Relaxed crystal structures

Cs3AgO (P63/mmc), relaxed in r2SCAN:
{"group": "P6_3/mmc", "cell": {"a": 8.089, "c": 7.167}, "sites": [["Cs", "6h", 0.1553, 0.3106, 0.25], ["Ag", "2d", "1/3", "2/3", 0.75], ["O", "2a", 0, 0, 0]]}

Cs3AgO (Pm-3m), relaxed in r2SCAN:
{"group": "Pm-3m", "cell": {"a": 5.863}, "sites": [["Cs", "3c", 0, 0.5, 0.5], ["Ag", "1a", 0, 0, 0], ["O", "1b", 0.5, 0.5, 0.5]]}

Cs2AgI (Fm-3m), relaxed in r2SCAN:
{"group": "Fm-3m", "cell": {"a": 9.103}, "sites": [["Cs", "8c", 0.25, 0.25, 0.25], ["Ag", "4a", 0, 0, 0], ["I", "4b", 0.5, 0.5, 0.5]]}

Cs3AgI2 (P-3m1), relaxed in r2SCAN:
{"group": "P-3m1", "cell": {"a": 6.467, "c": 7.923}, "sites": [["Cs", "1b", 0, 0, 0.5], ["Cs", "2d", "1/3", "2/3", 0.8354], ["Ag", "1a", 0, 0, 0], ["I", "2d", "1/3", "2/3", 0.3296]]}

AgGaI4 (I-4), relaxed in r2SCAN:
{"group": "I-4", "cell": {"a": 6.515, "c": 11.666}, "sites": [["Ag", "2a", 0, 0, 0], ["Ga", "2c", 0, 0.5, 0.25], ["I", "8g", 0.2448, 0.2825, 0.1266]]}

Ag2ZnI4 (I-4), relaxed in r2SCAN:
{"group": "I-4", "cell": {"a": 6.311, "c": 12.624}, "sites": [["Zn", "2a", 0, 0, 0], ["Ag", "2b", 0, 0, 0.5], ["Ag", "2c", 0, 0.5, 0.25], ["I", "8g", 0.25, 0.2191, 0.1256]]}

Cs4AgI3 (Im-3m), relaxed in r2SCAN:
{"group": "Im-3m", "cell": {"a": 9.166}, "sites": [["Cs", "8c", 0.25, 0.25, 0.25], ["Ag", "2a", 0, 0, 0], ["I", "6b", 0, 0.5, 0.5]]}

Cs3AgI2 (Cmcm), relaxed in r2SCAN:
{"group": "Cmcm", "cell": {"a": 5.53, "b": 45.081, "c": 5.324}, "sites": [["Cs", "4c", 0, 0.0385, 0.25], ["Cs", "4c", 0, 0.208, 0.25], ["Cs", "4c", 0, 0.3823, 0.25], ["Ag", "4c", 0, 0.4858, 0.25], ["I", "4c", 0, 0.1227, 0.25], ["I", "4c", 0, 0.2948, 0.25]]}

Cs3AgI2 (P-3m1), relaxed in r2SCAN:
{"group": "P-3m1", "cell": {"a": 5.185, "c": 29.343}, "sites": [["Ag", "2d", "1/3", "2/3", 0.0001], ["Cs", "2c", 0, 0, 0.0832], ["I", "2d", "1/3", "2/3", 0.169], ["Cs", "2d", "1/3", "2/3", 0.7526], ["I", "2c", 0, 0, 0.3337], ["Cs", "2d", "1/3", "2/3", 0.4128]]}
